Relaxed structures from a DFT study of an adlayer of atomic Si on Ni/Si-terminated NiSi(010) (axes b < a < c)

They can include metastable forms and reference structures, such as a clean host or a free molecule. Learned potentials proposed many of the starting structures, and made any amorphous part.

A slab (Ni40Si58), relaxed in rev-vdW-DF2 with the first 32 atoms held:
98
Lattice="11.2008 0 0 -5.6004 10.3126 0 0 0 22.5" pbc="T T F"
Ni 1.742 0.04 6
Ni 7.342 0.04 6
Si -0.473 0.931 6
Si 5.128 0.931 6
Ni 1.058 2.618 6
Ni 6.659 2.618 6
Si 3.273 3.509 6
Si 8.873 3.509 6
Ni 1.742 5.196 6
Ni 7.343 5.196 6
Si -0.473 6.087 6
Si 5.128 6.087 6
Ni 1.058 7.774 6
Ni 6.659 7.774 6
Si -2.328 8.666 6
Si 3.273 8.666 6
Si 2.328 1.647 7.682
Si 7.928 1.647 7.682
Ni -1.058 2.538 7.682
Ni 4.542 2.538 7.682
Si 0.473 4.225 7.682
Si 6.073 4.225 7.682
Ni -1.742 5.117 7.682
Ni 3.858 5.117 7.682
Si -3.273 6.803 7.682
Si 2.328 6.803 7.682
Ni -1.058 7.695 7.682
Ni 4.542 7.695 7.682
Si 0.473 9.382 7.682
Si 6.073 9.382 7.682
Ni -1.742 10.273 7.682
Ni 3.858 10.273 7.682
Si -0.39 0.952 9.251
Si 8.819 3.514 9.301
Si -0.448 6.074 9.328
Si 5.131 6.091 9.343
Si 3.23 8.645 9.306
Si -2.345 8.695 9.325
Ni 1.763 0.083 9.375
Ni 7.315 0.053 9.353
Si 5.117 0.944 9.365
Ni 1.099 2.644 9.386
Ni 6.642 2.643 9.43
Si 3.289 3.52 9.359
Ni 1.741 5.193 9.402
Ni 7.327 5.216 9.387
Ni 1.059 7.795 9.376
Ni 6.671 7.772 9.375
Ni 3.885 10.275 10.822
Ni -1.08 2.495 10.914
Ni -1.031 7.719 10.928
Ni -1.755 5.073 10.998
Ni 3.861 5.145 11.048
Ni 4.537 7.699 11.026
Si 6.068 9.356 10.981
Si 7.929 1.534 11.06
Ni 4.537 2.57 11.059
Si 0.458 4.129 11.077
Si 6.064 4.313 11.123
Si -3.23 6.791 11.078
Si 2.335 6.839 11.056
Si 0.457 9.431 11.107
Ni -1.77 10.307 11.065
Si 2.328 1.737 11.168
Si -0.441 0.926 12.499
Ni 6.694 2.615 12.524
Si -0.417 6.136 12.508
Ni 1.657 0.048 12.622
Si 8.857 3.461 12.625
Ni 1.688 5.229 12.609
Si -2.354 8.707 12.625
Si 3.306 8.868 12.556
Si 3.327 3.626 12.749
Si 5.105 6.167 12.731
Ni 6.716 7.812 12.666
Si 4.965 1.056 12.793
Ni 1.184 7.823 12.826
Ni 7.36 5.251 12.853
Ni 7.074 0.041 12.974
Ni 1.163 2.654 13.043
Si -0.724 8.149 14.229
Si 9.847 2.131 14.452
Si 4.282 9.902 14.51
Si 7.535 1.61 14.624
Si 6.724 3.787 14.568
Si 2.139 6.521 14.592
Si -4.686 9.263 14.642
Si 1.922 1.071 14.722
Si 0.695 4.653 14.663
Si -1.31 5.903 14.705
Si 4.449 3.762 14.842
Si 6.578 6.951 14.843
Si 2.179 8.876 14.901
Si 4.362 6.082 15.031
Si 4.136 1.452 15.087
Si 0.295 10.209 15.214
Si 0.513 2.62 15.805
Si 7.936 5.349 15.86

A slab (Ni40Si59), relaxed in rev-vdW-DF2 with the first 32 atoms held:
99
Lattice="11.2008 0 0 -5.6004 10.3126 0 0 0 22.5" pbc="T T F"
Ni 1.742 0.04 6
Ni 7.342 0.04 6
Si -0.473 0.931 6
Si 5.128 0.931 6
Ni 1.058 2.618 6
Ni 6.659 2.618 6
Si 3.273 3.509 6
Si 8.873 3.509 6
Ni 1.742 5.196 6
Ni 7.343 5.196 6
Si -0.473 6.087 6
Si 5.128 6.087 6
Ni 1.058 7.774 6
Ni 6.659 7.774 6
Si -2.328 8.666 6
Si 3.273 8.666 6
Si 2.328 1.647 7.682
Si 7.928 1.647 7.682
Ni -1.058 2.538 7.682
Ni 4.542 2.538 7.682
Si 0.473 4.225 7.682
Si 6.073 4.225 7.682
Ni -1.742 5.117 7.682
Ni 3.858 5.117 7.682
Si -3.273 6.803 7.682
Si 2.328 6.803 7.682
Ni -1.058 7.695 7.682
Ni 4.542 7.695 7.682
Si 0.473 9.382 7.682
Si 6.073 9.382 7.682
Ni -1.742 10.273 7.682
Ni 3.858 10.273 7.682
Si -0.425 0.937 9.305
Si 8.848 3.51 9.32
Si -0.446 6.086 9.32
Si 5.133 6.074 9.333
Si -2.341 8.694 9.332
Si 3.232 8.663 9.302
Ni 1.748 0.078 9.399
Ni 7.327 0.056 9.367
Si 5.122 0.947 9.355
Ni 1.082 2.643 9.389
Ni 6.651 2.63 9.389
Si 3.269 3.512 9.355
Ni 1.733 5.193 9.394
Ni 7.329 5.206 9.386
Ni 1.06 7.801 9.36
Ni 6.667 7.778 9.354
Ni 3.86 10.244 10.948
Ni 3.852 0.018 11.046
Si 7.968 1.603 11.02
Ni -1.035 2.504 10.95
Si 5.993 4.225 11.034
Ni -1.753 5.121 10.988
Si -3.242 6.846 11.048
Si 2.315 6.799 11.031
Ni -1.018 7.714 10.952
Ni 4.549 7.672 10.951
Si 6.066 9.341 11.018
Ni 4.501 2.533 11.061
Si 0.456 4.185 11.108
Ni 3.828 5.137 11.058
Si 0.462 9.453 11.104
Si 2.298 1.728 11.175
Si 8.824 3.534 12.543
Ni 1.668 0.051 12.634
Si -0.442 0.933 12.603
Ni 6.699 2.587 12.555
Ni 7.294 5.218 12.604
Si -0.547 6.178 12.637
Si 3.22 8.65 12.553
Si -2.303 8.732 12.574
Si 3.243 3.634 12.743
Ni 1.611 5.28 12.71
Si 5.128 6.085 12.72
Ni 1.107 7.82 12.673
Si 5.069 0.998 12.798
Ni 6.746 7.801 12.775
Ni 7.349 0.052 12.889
Ni 1.091 2.667 13.026
Si 4.977 8.305 14.169
Si 9.286 0.105 14.424
Si -1.31 2.503 14.386
Si 6.629 3.906 14.507
Si 2.028 1.126 14.679
Si 7.418 1.674 14.727
Si 1.92 6.834 14.707
Si -1.378 8.365 14.675
Si 0.883 9.076 14.746
Si 4.36 3.66 14.825
Si 0.625 4.848 14.794
Si 7.396 6.11 14.776
Si -3.827 9.02 14.802
Si -1.457 6.04 14.883
Si 4.137 6.086 15.009
Si 4.343 1.258 15.107
Si 0.575 2.707 15.754
Si 5.857 7.305 16.305
Si 6.217 0.488 16.459

A slab (Ni40Si59), relaxed in rev-vdW-DF2 with the first 32 atoms held:
99
Lattice="11.2008 0 0 -5.6004 10.3126 0 0 0 22.5" pbc="T T F"
Ni 1.742 0.04 6
Ni 7.342 0.04 6
Si -0.473 0.931 6
Si 5.128 0.931 6
Ni 1.058 2.618 6
Ni 6.659 2.618 6
Si 3.273 3.509 6
Si 8.873 3.509 6
Ni 1.742 5.196 6
Ni 7.343 5.196 6
Si -0.473 6.087 6
Si 5.128 6.087 6
Ni 1.058 7.774 6
Ni 6.659 7.774 6
Si -2.328 8.666 6
Si 3.273 8.666 6
Si 2.328 1.647 7.682
Si 7.928 1.647 7.682
Ni -1.058 2.538 7.682
Ni 4.542 2.538 7.682
Si 0.473 4.225 7.682
Si 6.073 4.225 7.682
Ni -1.742 5.117 7.682
Ni 3.858 5.117 7.682
Si -3.273 6.803 7.682
Si 2.328 6.803 7.682
Ni -1.058 7.695 7.682
Ni 4.542 7.695 7.682
Si 0.473 9.382 7.682
Si 6.073 9.382 7.682
Ni -1.742 10.273 7.682
Ni 3.858 10.273 7.682
Si -0.444 0.943 9.317
Si 5.139 0.946 9.335
Si 8.85 3.518 9.323
Si -0.464 6.083 9.34
Si 5.152 6.063 9.318
Si -2.33 8.679 9.345
Si 3.223 8.671 9.296
Ni 1.744 0.069 9.405
Ni 7.327 0.071 9.378
Ni 1.078 2.634 9.38
Ni 6.653 2.638 9.372
Si 3.275 3.509 9.35
Ni 1.73 5.188 9.396
Ni 7.345 5.208 9.382
Ni 1.05 7.796 9.363
Ni 6.674 7.775 9.357
Ni 4.546 7.659 10.918
Ni 3.872 0.006 11.014
Ni -1.085 2.517 10.971
Ni 4.54 2.525 11.04
Ni -1.74 5.107 11.045
Ni 3.846 5.127 11.021
Si 2.318 6.796 11.025
Ni -1.024 7.697 11.001
Si 6.025 9.351 10.999
Ni 3.825 10.28 10.952
Si 2.325 1.73 11.145
Si 7.9 1.66 11.083
Si 0.463 4.147 11.09
Si 6.039 4.229 11.052
Si -3.232 6.824 11.056
Si 0.486 9.419 11.096
Si 3.27 8.637 12.531
Ni 1.67 0.072 12.567
Si -0.428 0.932 12.586
Si 8.822 3.532 12.627
Si -2.355 8.781 12.601
Si 5.146 0.905 12.741
Ni 6.625 2.658 12.732
Si 3.251 3.616 12.692
Ni 1.653 5.247 12.665
Ni 7.33 5.223 12.674
Si -0.504 6.096 12.686
Si 5.172 6.075 12.659
Ni 1.127 7.798 12.723
Ni 6.724 7.798 12.715
Ni 7.423 0.055 12.814
Ni 1.136 2.651 13.036
Si -0.78 8.188 14.208
Si 4.92 8.21 14.256
Si 9.307 0.085 14.436
Si -1.24 2.456 14.395
Si 4.779 3.345 14.467
Si 2.074 1.044 14.632
Si 0.638 4.77 14.73
Si 7.5 6.346 14.736
Si 2.12 6.634 14.652
Si -4.039 8.967 14.749
Si 7.435 1.57 14.777
Si 7.027 3.936 14.751
Si 1.383 8.99 14.815
Si 4.331 5.873 14.929
Si 4.4 1.068 15.023
Si -1.352 6.112 15.059
Si 0.653 2.652 15.752
Si 5.818 7.099 16.371
Si 6.19 0.326 16.461

A slab (Ni40Si59), relaxed in rev-vdW-DF2 with the first 32 atoms held:
99
Lattice="11.2008 0 0 -5.6004 10.3126 0 0 0 22.5" pbc="T T F"
Ni 1.742 0.04 6
Ni 7.342 0.04 6
Si -0.473 0.931 6
Si 5.128 0.931 6
Ni 1.058 2.618 6
Ni 6.659 2.618 6
Si 3.273 3.509 6
Si 8.873 3.509 6
Ni 1.742 5.196 6
Ni 7.343 5.196 6
Si -0.473 6.087 6
Si 5.128 6.087 6
Ni 1.058 7.774 6
Ni 6.659 7.774 6
Si -2.328 8.666 6
Si 3.273 8.666 6
Si 2.328 1.647 7.682
Si 7.928 1.647 7.682
Ni -1.058 2.538 7.682
Ni 4.542 2.538 7.682
Si 0.473 4.225 7.682
Si 6.073 4.225 7.682
Ni -1.742 5.117 7.682
Ni 3.858 5.117 7.682
Si -3.273 6.803 7.682
Si 2.328 6.803 7.682
Ni -1.058 7.695 7.682
Ni 4.542 7.695 7.682
Si 0.473 9.382 7.682
Si 6.073 9.382 7.682
Ni -1.742 10.273 7.682
Ni 3.858 10.273 7.682
Si -0.361 0.945 9.232
Si 3.255 3.523 9.333
Si 8.816 3.527 9.297
Si 3.275 8.631 9.345
Si -2.329 8.677 9.35
Ni 7.319 0.034 9.366
Ni 1.779 0.062 9.365
Si 5.092 0.933 9.363
Ni 6.638 2.597 9.377
Ni 1.085 2.663 9.352
Ni 1.722 5.214 9.402
Ni 7.327 5.222 9.39
Si -0.473 6.093 9.354
Si 5.103 6.139 9.379
Ni 1.055 7.804 9.393
Ni 6.683 7.773 9.396
Ni 3.958 10.278 10.807
Ni -1.051 2.523 10.856
Si 6.002 4.182 10.948
Ni 4.466 2.541 11.042
Ni -1.757 5.099 11.039
Ni 3.813 5.121 11.039
Si 2.347 6.833 11.037
Ni -1.066 7.723 11.016
Si 6.117 9.327 11.015
Ni 3.772 0.02 11.062
Si 7.943 1.505 11.052
Si 2.244 1.732 11.146
Si 0.45 4.174 11.092
Si -3.257 6.856 11.133
Si 0.388 9.495 11.107
Ni 4.552 7.687 11.225
Si 2.972 9.127 12.444
Si -0.484 1.006 12.506
Ni 6.67 2.542 12.53
Si 8.842 3.416 12.557
Ni 7.308 5.115 12.557
Ni 1.665 5.273 12.636
Ni 1.091 7.836 12.623
Ni 1.595 0.058 12.687
Si -0.503 6.147 12.662
Si -2.33 8.801 12.739
Si 4.814 1.133 12.833
Si 3.292 3.627 12.775
Si 5.142 5.75 12.754
Ni 1.163 2.705 12.987
Ni 6.781 7.761 12.978
Ni 6.799 0.039 13.175
Si 4.578 7.864 13.633
Si -0.482 8.514 14.171
Si 9.801 2.185 14.386
Si 6.699 3.948 14.542
Si 7.756 6.109 14.594
Si 1.895 1.237 14.742
Si 7.45 1.723 14.655
Si 0.7 4.914 14.704
Si 1.978 7.037 14.722
Si -5.111 9.601 14.656
Si 3.593 9.939 14.734
Si 4.431 3.706 14.864
Si -1.156 6.365 15
Si 4.19 1.334 15.166
Si 4.125 6.084 15.162
Si 0.535 10.208 15.585
Si 0.436 2.816 15.716
Si 6.134 7.44 15.677
Si 2.304 8.742 16.492

A slab (Ni40Si59), relaxed in rev-vdW-DF2 with the first 32 atoms held:
99
Lattice="11.2008 0 0 -5.6004 10.3126 0 0 0 22.5" pbc="T T F"
Ni 1.742 0.04 6
Ni 7.342 0.04 6
Si -0.473 0.931 6
Si 5.128 0.931 6
Ni 1.058 2.618 6
Ni 6.659 2.618 6
Si 3.273 3.509 6
Si 8.873 3.509 6
Ni 1.742 5.196 6
Ni 7.343 5.196 6
Si -0.473 6.087 6
Si 5.128 6.087 6
Ni 1.058 7.774 6
Ni 6.659 7.774 6
Si -2.328 8.666 6
Si 3.273 8.666 6
Si 2.328 1.647 7.682
Si 7.928 1.647 7.682
Ni -1.058 2.538 7.682
Ni 4.542 2.538 7.682
Si 0.473 4.225 7.682
Si 6.073 4.225 7.682
Ni -1.742 5.117 7.682
Ni 3.858 5.117 7.682
Si -3.273 6.803 7.682
Si 2.328 6.803 7.682
Ni -1.058 7.695 7.682
Ni 4.542 7.695 7.682
Si 0.473 9.382 7.682
Si 6.073 9.382 7.682
Ni -1.742 10.273 7.682
Ni 3.858 10.273 7.682
Si -0.415 0.946 9.289
Si 5.118 0.937 9.344
Ni 6.641 2.623 9.349
Si 3.27 3.504 9.345
Si 8.843 3.533 9.31
Si -0.461 6.088 9.345
Si 5.139 6.085 9.332
Si 3.245 8.657 9.32
Ni 1.756 0.063 9.391
Ni 7.326 0.063 9.38
Ni 1.084 2.644 9.384
Ni 1.733 5.195 9.395
Ni 7.342 5.213 9.382
Ni 1.054 7.797 9.375
Ni 6.68 7.77 9.38
Si -2.319 8.676 9.356
Ni 9.45 -0.001 10.912
Ni -1.075 2.533 10.927
Ni 4.521 2.516 11.048
Si 6.053 4.174 11.006
Ni 3.837 5.112 11.018
Ni 4.562 7.643 11.015
Ni -1.029 7.701 11.033
Si 6.051 9.343 10.999
Ni -1.763 10.31 11.042
Si 7.906 1.685 11.054
Si 0.48 4.163 11.11
Ni -1.719 5.111 11.053
Si -3.23 6.824 11.076
Si 2.298 6.785 11.051
Si 0.453 9.433 11.088
Si 2.306 1.722 11.159
Si 3.134 8.745 12.408
Si -0.433 0.972 12.548
Ni 1.645 0.042 12.625
Si 8.861 3.516 12.618
Ni 7.34 5.169 12.615
Si 5.132 0.909 12.734
Si 3.271 3.623 12.723
Ni 1.674 5.258 12.708
Si 5.204 5.881 12.66
Si -0.493 6.107 12.717
Si -2.365 8.761 12.666
Ni 7.381 0.144 12.779
Ni 6.651 2.643 12.753
Ni 1.089 7.843 12.75
Ni 6.744 7.763 12.799
Ni 1.173 2.657 13.046
Si 4.69 7.878 13.867
Si -0.716 8.272 14.254
Si -1.217 2.424 14.399
Si 4.801 3.176 14.457
Si 3.812 10.31 14.452
Si 2.114 1.129 14.643
Si -4.919 9.485 14.642
Si 7.62 6.208 14.654
Si 2.187 6.628 14.677
Si 7.535 1.59 14.809
Si 6.989 3.916 14.78
Si 0.666 4.804 14.773
Si 1.577 8.991 14.848
Si 4.441 0.892 15.029
Si 4.39 5.797 14.997
Si -1.271 6.166 15.075
Si 0.665 2.691 15.777
Si 6.043 7.403 16.027
Si 6.3 0.29 16.468

A slab (Ni40Si59), relaxed in rev-vdW-DF2 with the first 32 atoms held:
99
Lattice="11.2008 0 0 -5.6004 10.3126 0 0 0 22.5" pbc="T T F"
Ni 1.742 0.04 6
Ni 7.342 0.04 6
Si -0.473 0.931 6
Si 5.128 0.931 6
Ni 1.058 2.618 6
Ni 6.659 2.618 6
Si 3.273 3.509 6
Si 8.873 3.509 6
Ni 1.742 5.196 6
Ni 7.343 5.196 6
Si -0.473 6.087 6
Si 5.128 6.087 6
Ni 1.058 7.774 6
Ni 6.659 7.774 6
Si -2.328 8.666 6
Si 3.273 8.666 6
Si 2.328 1.647 7.682
Si 7.928 1.647 7.682
Ni -1.058 2.538 7.682
Ni 4.542 2.538 7.682
Si 0.473 4.225 7.682
Si 6.073 4.225 7.682
Ni -1.742 5.117 7.682
Ni 3.858 5.117 7.682
Si -3.273 6.803 7.682
Si 2.328 6.803 7.682
Ni -1.058 7.695 7.682
Ni 4.542 7.695 7.682
Si 0.473 9.382 7.682
Si 6.073 9.382 7.682
Ni -1.742 10.273 7.682
Ni 3.858 10.273 7.682
Si -0.435 0.943 9.312
Si 3.255 3.502 9.337
Si 8.856 3.536 9.328
Si -0.457 6.102 9.342
Si 5.129 6.079 9.334
Ni 6.668 7.767 9.348
Si -2.331 8.677 9.343
Si 3.25 8.666 9.337
Ni 1.751 0.057 9.359
Ni 7.333 0.062 9.373
Si 5.12 0.938 9.351
Ni 1.082 2.645 9.39
Ni 6.658 2.632 9.352
Ni 1.735 5.207 9.357
Ni 7.321 5.208 9.422
Ni 1.062 7.796 9.383
Ni -1.018 2.573 10.937
Si 7.985 1.678 11.016
Ni 4.517 2.495 11.035
Si 5.992 4.165 11.039
Ni -1.724 5.146 11.037
Ni 3.824 5.094 11.006
Si 2.349 6.766 11.048
Ni -1.049 7.716 11.017
Ni 4.554 7.659 10.994
Si 6.063 9.326 10.982
Si 0.421 9.436 11.045
Ni 3.855 10.297 10.972
Si 2.326 1.627 11.107
Si 0.479 4.308 11.096
Si -3.243 6.851 11.059
Ni -1.767 10.279 11.065
Si -0.492 1.006 12.62
Si 8.908 3.585 12.638
Ni 7.276 5.177 12.554
Ni 1.172 7.843 12.598
Ni 7.289 0.083 12.672
Ni 6.797 2.599 12.682
Ni 1.091 2.666 12.671
Si 3.287 3.603 12.687
Si 5.086 6.091 12.672
Si -0.524 6.241 12.734
Si -2.317 8.752 12.72
Si 3.332 8.779 12.655
Ni -4.022 10.287 12.684
Si 5.08 1.015 12.786
Ni 6.772 7.686 12.82
Ni 1.598 5.274 12.888
Si 5.371 9.187 13.905
Si -0.648 3.002 14.271
Si 6.742 3.858 14.61
Si 7.531 6.14 14.636
Si 0.961 9.204 14.559
Si 7.499 1.349 14.696
Si 1.991 7.019 14.655
Si 1.776 3.305 14.782
Si 4.37 3.752 14.827
Si 2.323 0.155 14.905
Si 4.147 6.168 14.872
Si -1.385 8.851 14.865
Si 9.866 0.886 15.042
Si -1.436 6.525 14.988
Si 4.363 1.344 15.123
Si 0.514 5.266 15.165
Si 5.926 7.591 15.61
Si -5.142 9.95 16.407
Si 6.17 0.423 16.471

A slab (Ni40Si59), relaxed in rev-vdW-DF2 with the first 32 atoms held:
99
Lattice="11.2008 0 0 -5.6004 10.3126 0 0 0 22.5" pbc="T T F"
Ni 1.742 0.04 6
Ni 7.342 0.04 6
Si -0.473 0.931 6
Si 5.128 0.931 6
Ni 1.058 2.618 6
Ni 6.659 2.618 6
Si 3.273 3.509 6
Si 8.873 3.509 6
Ni 1.742 5.196 6
Ni 7.343 5.196 6
Si -0.473 6.087 6
Si 5.128 6.087 6
Ni 1.058 7.774 6
Ni 6.659 7.774 6
Si -2.328 8.666 6
Si 3.273 8.666 6
Si 2.328 1.647 7.682
Si 7.928 1.647 7.682
Ni -1.058 2.538 7.682
Ni 4.542 2.538 7.682
Si 0.473 4.225 7.682
Si 6.073 4.225 7.682
Ni -1.742 5.117 7.682
Ni 3.858 5.117 7.682
Si -3.273 6.803 7.682
Si 2.328 6.803 7.682
Ni -1.058 7.695 7.682
Ni 4.542 7.695 7.682
Si 0.473 9.382 7.682
Si 6.073 9.382 7.682
Ni -1.742 10.273 7.682
Ni 3.858 10.273 7.682
Si 5.158 0.931 9.332
Si -0.482 0.954 9.344
Si 3.273 3.505 9.339
Si 8.864 3.51 9.348
Si -0.442 6.098 9.315
Si 5.14 6.077 9.325
Si -2.349 8.669 9.319
Si 3.25 8.687 9.336
Ni 1.734 0.058 9.37
Ni 7.336 0.067 9.398
Ni 1.074 2.632 9.392
Ni 6.672 2.64 9.382
Ni 1.738 5.21 9.377
Ni 7.333 5.201 9.377
Ni 1.067 7.793 9.368
Ni 6.652 7.78 9.358
Ni 9.417 0.009 11.046
Si 2.413 1.631 11.022
Ni -1.062 2.538 11.029
Ni 4.589 2.5 11.034
Ni -1.721 5.136 10.974
Ni 3.827 5.117 10.97
Si -3.229 6.825 11.023
Ni -1.061 7.672 10.99
Ni 4.531 7.687 10.984
Si 5.978 9.401 10.958
Ni -1.711 10.242 10.996
Si 7.891 1.707 11.138
Si 0.448 4.244 11.055
Si 6.052 4.219 11.091
Si 2.326 6.846 11.097
Si 0.479 9.294 11.079
Ni 1.668 0.018 12.543
Ni 7.284 0.003 12.635
Ni 1.141 2.566 12.63
Si 3.291 3.572 12.628
Si 8.818 3.651 12.629
Ni 7.307 5.297 12.627
Si 5.102 6.121 12.606
Ni 6.669 7.845 12.563
Si 5.142 0.909 12.703
Ni 1.714 5.223 12.655
Si -0.441 6.197 12.668
Si -2.286 8.735 12.667
Si 3.444 8.738 12.713
Si 10.712 0.892 12.763
Ni 6.696 2.682 12.901
Ni 1.361 7.757 13.032
Si -0.621 3.163 14.112
Si 7.778 1.254 14.523
Si 4.775 3.442 14.53
Si 1.889 1.23 14.566
Si 6.685 6.61 14.598
Si -4.15 9.038 14.599
Si 1.613 3.722 14.691
Si 1.052 9.393 14.707
Si 8.17 4.83 14.823
Si 1.125 6.059 14.841
Si 4.699 9.22 14.784
Si 4.212 1.154 14.889
Si 4.472 5.851 14.879
Si -1.201 6.267 14.926
Si -1.784 8.546 15.008
Si 2.816 7.651 15.1
Si 10.011 1.187 15.188
Si 6.813 3.064 15.633
Si -0.505 9.913 16.46

A slab (Ni40Si60), relaxed in rev-vdW-DF2 with the first 32 atoms held:
100
Lattice="11.2008 0 0 -5.6004 10.3126 0 0 0 22.5" pbc="T T F"
Ni 1.742 0.04 6
Ni 7.342 0.04 6
Si -0.473 0.931 6
Si 5.128 0.931 6
Ni 1.058 2.618 6
Ni 6.659 2.618 6
Si 3.273 3.509 6
Si 8.873 3.509 6
Ni 1.742 5.196 6
Ni 7.343 5.196 6
Si -0.473 6.087 6
Si 5.128 6.087 6
Ni 1.058 7.774 6
Ni 6.659 7.774 6
Si -2.328 8.666 6
Si 3.273 8.666 6
Si 2.328 1.647 7.682
Si 7.928 1.647 7.682
Ni -1.058 2.538 7.682
Ni 4.542 2.538 7.682
Si 0.473 4.225 7.682
Si 6.073 4.225 7.682
Ni -1.742 5.117 7.682
Ni 3.858 5.117 7.682
Si -3.273 6.803 7.682
Si 2.328 6.803 7.682
Ni -1.058 7.695 7.682
Ni 4.542 7.695 7.682
Si 0.473 9.382 7.682
Si 6.073 9.382 7.682
Ni -1.742 10.273 7.682
Ni 3.858 10.273 7.682
Si -0.458 0.935 9.335
Si 5.142 0.935 9.336
Si 3.254 3.513 9.327
Si 8.853 3.513 9.326
Si -0.458 6.091 9.335
Si 5.141 6.091 9.336
Si -2.348 8.669 9.326
Si 3.254 8.669 9.326
Ni 1.732 0.051 9.36
Ni 7.333 0.051 9.36
Ni 1.066 2.635 9.387
Ni 6.666 2.636 9.387
Ni 1.733 5.208 9.361
Ni 7.333 5.207 9.361
Ni 1.066 7.792 9.387
Ni 6.666 7.791 9.387
Ni -1.044 2.553 10.988
Ni 4.556 2.553 10.989
Ni -1.75 5.098 11
Ni 3.851 5.097 11.005
Ni -1.045 7.71 10.988
Ni 4.557 7.709 10.989
Ni -1.75 10.254 11.002
Ni 3.85 10.255 11.002
Si 2.357 1.638 11.052
Si 7.957 1.639 11.052
Si 0.461 4.249 11.076
Si 6.059 4.25 11.076
Si -3.244 6.795 11.052
Si 2.359 6.795 11.053
Si 0.459 9.407 11.076
Si 6.06 9.405 11.076
Si -0.486 1.043 12.636
Si 5.116 1.044 12.635
Si -0.48 6.199 12.63
Si 5.114 6.202 12.64
Ni 1.706 0.045 12.746
Ni 7.306 0.049 12.749
Ni 1.106 2.645 12.669
Ni 6.706 2.648 12.67
Si 3.285 3.481 12.692
Si 8.883 3.482 12.687
Ni 1.708 5.204 12.748
Ni 7.308 5.205 12.745
Ni 1.106 7.804 12.666
Ni 6.706 7.801 12.671
Si -2.316 8.638 12.69
Si 3.284 8.641 12.687
Si 3.539 0.59 14.33
Si 9.132 0.602 14.334
Si -2.055 5.743 14.326
Si 3.531 5.759 14.337
Si 1.239 1.194 14.712
Si 6.825 1.192 14.714
Si 0.866 3.819 14.743
Si 6.464 3.825 14.743
Si 1.225 6.351 14.712
Si 6.85 6.351 14.715
Si -4.735 8.98 14.744
Si 0.866 8.97 14.745
Si -1.493 3.537 14.949
Si 4.106 8.708 14.946
Si 4.104 3.553 14.953
Si -1.494 8.698 14.952
Si 2.319 2.685 16.367
Si 7.918 2.68 16.364
Si 2.33 7.832 16.365
Si -3.284 7.853 16.372

A slab (Ni40Si60), relaxed in rev-vdW-DF2 with the first 32 atoms held:
100
Lattice="11.2008 0 0 -5.6004 10.3126 0 0 0 22.5" pbc="T T F"
Ni 1.742 0.04 6
Ni 7.342 0.04 6
Si -0.473 0.931 6
Si 5.128 0.931 6
Ni 1.058 2.618 6
Ni 6.659 2.618 6
Si 3.273 3.509 6
Si 8.873 3.509 6
Ni 1.742 5.196 6
Ni 7.343 5.196 6
Si -0.473 6.087 6
Si 5.128 6.087 6
Ni 1.058 7.774 6
Ni 6.659 7.774 6
Si -2.328 8.666 6
Si 3.273 8.666 6
Si 2.328 1.647 7.682
Si 7.928 1.647 7.682
Ni -1.058 2.538 7.682
Ni 4.542 2.538 7.682
Si 0.473 4.225 7.682
Si 6.073 4.225 7.682
Ni -1.742 5.117 7.682
Ni 3.858 5.117 7.682
Si -3.273 6.803 7.682
Si 2.328 6.803 7.682
Ni -1.058 7.695 7.682
Ni 4.542 7.695 7.682
Si 0.473 9.382 7.682
Si 6.073 9.382 7.682
Ni -1.742 10.273 7.682
Ni 3.858 10.273 7.682
Si -0.44 0.936 9.317
Si 5.16 0.936 9.317
Si 3.245 3.51 9.319
Si 8.846 3.51 9.32
Si -0.44 6.092 9.317
Si 5.16 6.092 9.317
Si -2.354 8.666 9.321
Si 3.246 8.666 9.32
Ni 1.736 0.056 9.413
Ni 7.337 0.056 9.413
Ni 1.059 2.634 9.358
Ni 6.66 2.634 9.359
Ni 1.737 5.212 9.412
Ni 7.337 5.212 9.413
Ni 1.06 7.79 9.359
Ni 6.661 7.79 9.359
Ni -1.065 2.527 10.981
Ni 4.534 2.527 10.98
Ni -1.731 5.117 10.958
Ni 3.869 5.117 10.959
Ni -1.065 7.683 10.983
Ni 4.535 7.682 10.982
Ni -1.731 10.274 10.959
Ni 3.869 10.274 10.959
Si 2.322 1.704 11.08
Si 7.923 1.704 11.081
Si 0.456 4.147 11.065
Si 6.057 4.147 11.066
Si -3.277 6.859 11.082
Si 2.323 6.859 11.081
Si 0.455 9.305 11.064
Si 6.055 9.303 11.064
Ni 1.712 0.043 12.578
Ni 7.313 0.043 12.579
Si -0.457 1.016 12.618
Si 5.144 1.018 12.619
Ni 1.713 5.198 12.581
Ni 7.314 5.198 12.582
Si -0.456 6.17 12.618
Si 5.144 6.171 12.618
Si 3.356 3.557 12.683
Si 8.957 3.558 12.682
Si -2.247 8.714 12.683
Si 3.353 8.713 12.682
Ni 1.23 2.604 12.955
Ni 6.832 2.603 12.957
Ni 1.224 7.763 12.95
Ni 6.827 7.761 12.953
Si 3.223 0.76 14.263
Si 8.823 0.761 14.264
Si -2.375 5.911 14.268
Si 3.224 5.911 14.268
Si 0.89 4.387 14.577
Si 6.492 4.386 14.578
Si -4.714 9.547 14.574
Si 0.887 9.546 14.575
Si 0.011 1.783 14.947
Si 5.613 1.783 14.949
Si -1.437 3.81 14.947
Si 4.165 3.811 14.947
Si 0.007 6.944 14.944
Si 5.607 6.941 14.946
Si -1.44 8.971 14.947
Si 4.16 8.97 14.944
Si 2.2 2.555 15.534
Si 7.8 2.554 15.54
Si -3.404 7.711 15.525
Si 2.197 7.71 15.528
